Relaxed structures: amorphous Al35Ta35La20Si10 oxide

A learned potential made each cell by melting and quenching, and set its density. DFT then relaxed only the atoms.

A cell of the glass (Al9La5O52Si3Ta10), relaxed in r2SCAN:
79
Lattice="10.2948 0 0 0 10.2948 0 0 0 10.2948" pbc="T T T"
O 4.942 1.316 0.218
Al 6.658 0.945 0.325
O 8.173 1.767 0.316
O 0.666 2.097 0.36
La 9.423 7.833 0.582
O 4.723 4.406 0.659
O 4.679 8.734 0.819
O 10.254 5.249 1.005
Al 2.793 8.538 1.039
La 2.865 1.748 1.22
Ta 6.212 5.551 1.172
O 6.952 7.497 1.428
Si 5.95 8.716 1.847
O 6.678 10.218 1.82
O 7.245 4.227 1.943
O 2.262 3.972 2.042
O 2.88 6.894 1.962
Al 0.556 4.4 2.378
O 2.535 9.593 2.485
O 5.243 5.994 2.749
O 9.714 8.592 2.702
O 9.658 3.246 3.011
Ta 3.078 5.442 3.075
O 5.787 8.778 3.481
O 6.555 2.12 3.559
Al 6.511 0.295 3.715
Ta 7.943 3.459 3.658
O 1.139 5.387 3.748
O 3.148 1.337 3.783
O 4.175 3.846 3.965
Si 2.508 10.115 4.032
O 7.793 5.219 4.258
O 8.136 10.289 4.268
Ta 9.547 9.157 4.474
O 0.946 10.114 4.561
O 3.274 6.21 4.859
La 6.453 6.904 4.877
Ta 4.48 2.356 5
O 5.331 0.546 5.075
O 8.939 7.464 5.12
O 3.207 9.432 5.334
O 8.597 3.288 5.629
La 9.94 5.447 5.944
O 5.999 2.924 6.109
Al 4.8 9.506 6.266
O 3.174 2.303 6.368
O 6.652 9.22 6.521
O 4.724 7.636 6.56
O 9.509 9.55 6.622
Ta 3.378 6.35 6.718
O 1.726 4.468 6.826
O 4.62 4.975 7.078
Ta 7.466 3.217 7.249
O 7.646 5.302 7.241
O 1.822 7.451 7.295
Si 2.155 3.034 7.462
La 1.688 9.894 7.636
O 8.028 1.422 7.757
O 0.998 1.935 7.847
Ta 7.972 9.653 7.752
O 4.132 10.017 7.818
Al 7.28 6.334 8.65
O 8.048 7.905 8.575
O 6.142 3.473 8.688
O 9.135 3.516 8.721
O 0 5.992 8.676
O 3.09 3.211 8.821
O 3.111 5.925 8.816
Al 1.554 6.704 8.943
Ta 4.552 4.484 9.018
O 9.665 10.105 9.202
O 6.526 10.039 9.307
O 5.705 6.132 9.444
Ta 9.647 1.72 9.461
Al 4.595 10.09 9.534
Al 9.508 4.888 9.783
O 2.829 10.014 10.064
O 7.995 5.716 10.153
O 1.442 7.866 10.241

A cell of the glass (Al10La6O53Si2Ta10), relaxed in r2SCAN:
81
Lattice="10.3873 0 0 0 10.3873 0 0 0 10.3873" pbc="T T T"
La 8.884 1.917 0.004
Ta 6.781 7.357 0.44
O 9.728 10.059 0.414
Ta 3.503 1.044 0.631
O 3.37 5.523 0.71
O 8.705 6.675 0.805
La 2.934 7.713 0.831
O 3.334 2.92 0.914
O 2.079 10.315 0.892
Al 6.562 0.274 1.016
Al 9.422 5.076 1.096
O 4.865 0.092 1.39
O 7.287 9.106 1.525
O 0.621 8.315 1.6
O 8.37 3.855 1.705
Al 0.525 10.141 1.768
O 7.395 1.421 1.989
O 5.625 7.116 1.994
O 0.033 1.502 2.105
O 0.179 5.465 2.476
La 2.421 4.373 2.633
Al 7.685 2.832 2.962
O 3.261 6.371 3.226
Al 7.64 9.138 3.28
O 0.944 10.083 3.532
O 8.496 7.612 3.58
O 3.518 8.81 3.568
Ta 4.816 7.248 3.8
O 6.324 3.364 3.863
Ta 9.949 6.57 3.918
O 6.014 8.963 4.015
O 8.628 10.343 4.047
Ta 0.012 1.439 4.052
O 3.966 1.008 4.193
O 8.885 2.518 4.265
O 1.546 2.559 4.307
Al 1.946 8.954 4.396
O 3.841 3.811 4.522
O 5.666 5.759 4.575
O 0.971 7.487 4.749
Si 5.415 4.176 4.859
Al 3.133 2.277 5.086
O 9.379 5.32 5.123
Ta 4.67 9.963 5.158
O 6.299 0.695 5.565
O 4.508 7.864 5.747
O 2.637 9.673 5.814
O 10.267 0.772 5.903
Ta 8.233 0.533 5.988
O 5.583 3.951 6.463
O 3.291 1.86 6.733
O 8.131 9.254 6.726
Al 9.145 5.089 6.873
O 4.918 9.829 7.179
O 8.036 1.673 7.411
O 9.423 6.75 7.363
O 0.204 4.364 7.504
O 6.539 7.06 7.52
La 1.767 0.342 7.723
O 7.727 4.582 7.719
Al 8.131 7.849 7.712
La 5.623 1.698 7.846
O 4.225 6.115 7.833
La 1.448 6.689 7.818
Ta 4.728 8.029 7.817
Ta 5.968 5.147 8.068
O 3.018 8.328 8.597
O 0.294 8.819 8.602
O 0.589 2.073 8.948
Si 0.71 3.677 8.892
O 2.205 4.272 8.968
O 5.036 3.784 9.104
O 3.703 0.918 9.245
O 8.1 8.223 9.436
O 5.421 8.194 9.72
O 6.778 0.958 9.825
O 6.467 5.77 9.898
Al 3.588 4.201 10.007
O 0.928 6.795 10.012
O 10.163 4.171 10.16
Ta 9.962 8.208 10.233

A cell of the glass (Al10La5O51Si3Ta9), relaxed in r2SCAN:
78
Lattice="10.2291 0 0 0 10.2291 0 0 0 10.2291" pbc="T T T"
O 3.179 0.559 0.207
O 3.889 5.646 0.214
Al 2.104 9.155 0.376
O 6.023 1.39 0.547
O 1.444 2.707 0.652
O 1.606 7.28 0.828
Al 5.289 4.762 0.884
Ta 5.027 10.048 1.067
O 3.693 8.585 1.206
Al 3.32 6.878 1.346
Ta 0.023 3.839 1.573
O 9.769 5.7 1.686
O 6.569 9.133 1.758
O 5.969 5.962 1.998
O 0.932 9.35 1.976
O 8.814 0.338 2.213
O 5.039 3.618 2.216
Ta 0.188 7.343 2.213
O 8.862 3.106 2.456
O 4.672 0.688 2.664
O 8.732 8.059 2.805
Si 7.776 9.367 2.79
Si 0.103 0.208 2.875
O 1.456 4.286 2.936
O 3.502 6.362 2.989
La 6.805 2.181 3.128
O 0.878 1.577 3.166
La 3.168 2.462 3.283
Ta 5.286 5.492 3.718
O 1.074 6.909 3.694
Al 2.266 5.504 4.049
O 7.172 10.039 4.115
O 10.058 9.879 4.379
O 6.698 4.345 4.456
O 3.779 4.493 4.45
O 5.649 6.837 4.941
O 5.044 1.963 5.285
O 8.08 2.283 5.46
O 9.516 4.558 5.505
La 0.209 1.999 5.579
O 2.44 2.471 5.681
Al 7.868 4.006 5.716
O 1.682 5.513 5.788
Al 10.173 8.878 5.793
O 9.764 7.234 5.993
Si 0.138 5.757 6.214
O 1.573 9.298 6.243
La 6.769 0.431 6.337
Al 5.352 7.573 6.496
O 4.819 9.331 6.457
Ta 4.04 2.522 6.766
O 3.543 7.302 6.774
O 9.322 10.087 6.879
O 7.072 8.306 7.048
O 4.676 4.315 7.131
Ta 3.075 9.154 7.286
O 7.657 4.447 7.463
O 3.152 0.855 7.728
O 5.564 1.885 7.901
O 0.145 5.487 7.852
O 0.504 1.847 8.107
Al 6.048 4.869 8.093
O 5.655 6.566 8.051
La 2.757 5.727 8.228
O 2.876 3.249 8.541
Ta 9.462 0.383 8.699
Al 8.93 5.011 8.78
O 8.031 1.553 8.868
Ta 7.07 7.918 8.874
O 2.572 8.45 8.944
O 8.599 9.027 9.309
Ta 2.044 1.78 9.358
Al 6.456 2.235 9.351
O 7.927 6.305 9.411
O 5.711 8.995 9.544
O 6.088 3.995 9.676
O 0.81 0.024 9.764
O 9.489 3.957 10.039

A cell of the glass (Al9La6O51Si3Ta9), relaxed in r2SCAN:
78
Lattice="10.2855 0 0 0 10.2855 0 0 0 10.2855" pbc="T T T"
O 2.162 3.254 0.054
La 6.82 4.242 0.052
O 9.293 6.802 0.113
Ta 5.529 0.966 0.211
O 7.189 1.942 0.164
O 9.429 4.146 0.249
O 6.482 6.869 0.2
Si 4.934 7.371 0.366
O 3.925 6.06 0.499
O 4.76 2.75 0.823
O 3.575 0.462 0.889
Si 9.738 5.55 1.057
Al 2.867 2.125 1.18
O 1.001 5.533 1.374
La 9.143 0.855 1.563
O 2.223 7.994 1.616
O 7.922 8.978 1.646
Al 2.516 6.316 1.657
O 4.876 8.396 1.655
Al 3.3 9.278 1.873
O 1.279 1.355 2.131
O 8.62 5.6 2.237
O 5.914 0.934 2.406
O 6.489 3.846 2.57
Al 5.207 2.598 2.749
O 3.358 2.574 2.866
O 3.131 5.439 3.089
La 6.699 8.989 3.486
O 3.027 9.904 3.501
O 9.181 9.627 3.691
Ta 7.773 4.717 3.762
Ta 2.014 1.322 3.938
O 9.02 3.388 3.884
O 6.291 6.453 4.015
O 4.803 3.276 4.589
Ta 3.147 4.38 4.553
O 1.72 3.081 4.757
O 0.528 0.74 4.894
O 4.652 8.215 5.021
O 8.769 5.879 5.075
Si 5.33 6.726 5.289
Al 3.26 9.354 5.281
O 1.62 8.573 5.408
Ta 9.849 9.346 5.408
O 3.262 0.88 5.48
O 7.058 4.04 5.538
O 1.642 5.435 5.525
O 4.28 5.551 5.707
O 7.943 8.804 5.703
La 10.078 3.92 6.078
Al 1.45 7.01 6.275
O 6.216 1.444 6.542
Ta 5.675 3.186 6.487
O 10.05 7.555 6.521
O 6.257 6.916 6.621
Ta 8.23 6.755 6.757
O 3.717 2.995 6.949
O 9.637 0.048 7.095
O 3.661 9.507 7.142
Al 3.431 1.187 7.293
La 6.146 9.489 7.537
O 8.597 5.267 7.698
O 2.475 6.898 7.684
O 1.785 1.257 7.898
O 5.761 4.039 8.218
O 0.909 4.076 8.15
O 7.921 8.026 8.275
Al 3.002 8.406 8.387
La 3.159 4.656 8.547
Ta 0.422 0.229 8.645
O 4.705 1.064 8.76
O 1.581 9.135 9.056
O 4.461 8.118 9.284
Al 0.525 3.356 9.695
O 10.207 1.704 9.794
O 6.547 9.693 9.864
O 9.392 9.642 9.971
Ta 8.087 8.24 10.201

A cell of the glass (Al9La5O52Si3Ta10), relaxed in r2SCAN:
79
Lattice="10.2948 0 0 0 10.2948 0 0 0 10.2948" pbc="T T T"
Al 1.073 9.027 0.178
O 6.202 0.215 0.292
O 9.855 7.81 0.468
O 4.939 7.434 1.003
O 2.511 8.441 1.035
O 9.479 4.816 1.246
O 2.711 1.053 1.332
O 0.555 2.617 1.43
O 0.27 10.083 1.444
Ta 3.062 6.592 1.648
La 8.232 10.078 1.606
La 6.114 3.391 1.725
Al 9.982 6.456 1.733
La 4.464 9.647 1.769
O 8.213 2.079 1.996
O 1.335 6.263 2.183
Al 1.151 1.054 2.315
O 4.024 5.144 2.509
Ta 9.527 3.345 2.711
O 5.419 1.53 2.929
O 7.831 4.277 3.182
O 9.064 6.9 3.191
O 6.705 9.635 3.216
O 3.491 7.783 3.435
O 10.232 1.625 3.653
O 6.065 6.24 3.733
O 1.988 0.368 3.88
Al 7.733 5.877 3.876
Si 5.852 0.443 4.049
O 0.084 4.234 4.187
O 1.081 8.31 4.411
Ta 4.597 5.286 4.466
O 4.469 10.007 4.478
O 5.241 3.585 4.805
O 2.703 5.099 4.841
Al 9.869 7.464 4.761
Ta 2.753 8.995 4.76
O 8.811 8.781 5.194
O 6.678 1.016 5.357
Ta 0.727 1.147 5.41
O 8.288 5.978 5.517
Ta 1.15 4.757 5.843
O 0.42 6.445 5.91
Al 6.161 2.632 6.013
O 1.45 2.711 6.001
O 4.874 6.019 6.222
O 9.418 0.833 6.286
O 1.811 10.169 6.395
O 7.38 3.703 6.504
Ta 7.909 9.704 6.522
O 3.458 8.413 6.603
O 6.368 8.65 6.56
Si 8.377 4.906 6.727
Al 5.022 7.608 6.971
O 9.819 4.225 7.081
O 5.283 2.419 7.522
O 2.214 5.262 7.523
O 8.875 8.591 7.933
Al 2.484 9.455 7.912
O 7.336 0.529 8.03
O 7.985 5.769 8.094
La 4.271 4.452 8.448
O 5.101 7.077 8.646
O 3.806 0.191 8.704
Al 1.741 6.363 8.813
O 1.653 8.108 8.787
Ta 6.141 1.465 9.112
O 1.965 2.972 9.104
Ta 8.859 7.149 9.07
O 0.068 5.904 9.158
O 1.386 0.163 9.321
La 9.959 3.532 9.543
O 7.332 2.701 9.741
Ta 2.785 1.464 9.785
O 4.537 2.43 10.044
O 2.824 5.867 10.147
Si 5.766 6.744 10.093
O 5.74 5.135 10.236
O 7.314 7.337 10.186

A cell of the glass (Al10La6O53Si2Ta10), relaxed in r2SCAN:
81
Lattice="10.3873 0 0 0 10.3873 0 0 0 10.3873" pbc="T T T"
O 2.401 9.523 0.034
La 5.686 0.337 0.134
O 5.013 8.354 0.069
O 2.917 3.885 0.256
Si 4.525 3.984 0.362
Al 3.345 8.005 0.448
O 9.792 4.619 0.78
O 0.155 1.303 1.464
O 7.41 4.585 1.513
La 6.255 7.052 1.633
O 6.914 9.481 1.608
O 3.385 0.829 1.741
Ta 1.667 0.126 1.796
O 4.962 3.621 1.899
O 3.453 7.358 2.104
O 1.287 8.783 2.355
O 6.207 1.445 2.469
Al 6.611 3.256 2.631
Ta 9.372 4.801 2.655
O 0.537 6.127 2.822
O 8.426 2.987 3.012
Ta 9.982 1.806 3.325
O 0.355 3.536 3.337
Ta 1.959 7.169 3.329
Ta 6.738 10.142 3.386
O 1.434 0.875 3.558
O 8.29 5.982 3.552
O 8.567 0.372 3.71
La 3.937 2.08 3.745
O 6.559 8.245 3.682
O 4.972 0.006 4.317
O 6.021 3.463 4.34
O 2.945 5.643 4.278
O 1.692 8.104 4.925
O 9.955 1.622 5.276
O 2.14 2.994 5.397
La 7.481 7.37 5.619
O 7.043 10.183 5.638
Al 8.765 0.3 5.785
Al 6.623 4.121 5.857
Ta 2.437 4.868 5.87
O 0.572 5.249 5.915
O 9.522 9.11 5.861
O 8.393 4.281 6.032
O 5.112 8.267 6.114
O 4.104 1.394 6.206
Al 0.825 8.98 6.169
Al 1 1.945 6.259
O 6.063 5.688 6.336
Ta 5.19 10.063 6.345
O 1.416 0.256 6.657
O 3.81 3.992 7.137
O 2.687 6.297 7.097
O 6.375 2.998 7.239
Ta 9.71 4.723 7.283
O 8.656 0.994 7.453
O 0.391 3.06 7.499
O 8.978 6.562 7.641
Ta 4.51 2.381 7.815
O 3.735 9.546 7.841
O 1.166 8.426 7.856
O 5.755 0.717 8.021
O 6.905 7.989 8.022
La 4.876 6.749 8.171
Al 7.607 2.207 8.297
Al 1.604 6.77 8.424
Ta 2.102 10.156 8.55
O 2.874 1.586 8.66
O 0.591 5.369 8.722
O 8.454 3.82 8.844
Si 8.25 7.546 8.782
Al 9.127 0.199 9.037
O 0.442 0.644 9.256
O 9.022 8.866 9.263
O 2.77 6.943 9.649
O 5.108 2.767 9.717
O 7.848 1.223 9.789
La 0.994 3.185 9.884
O 7.929 6.543 10.054
Al 8.228 4.815 10.325
O 5.209 5.371 10.263
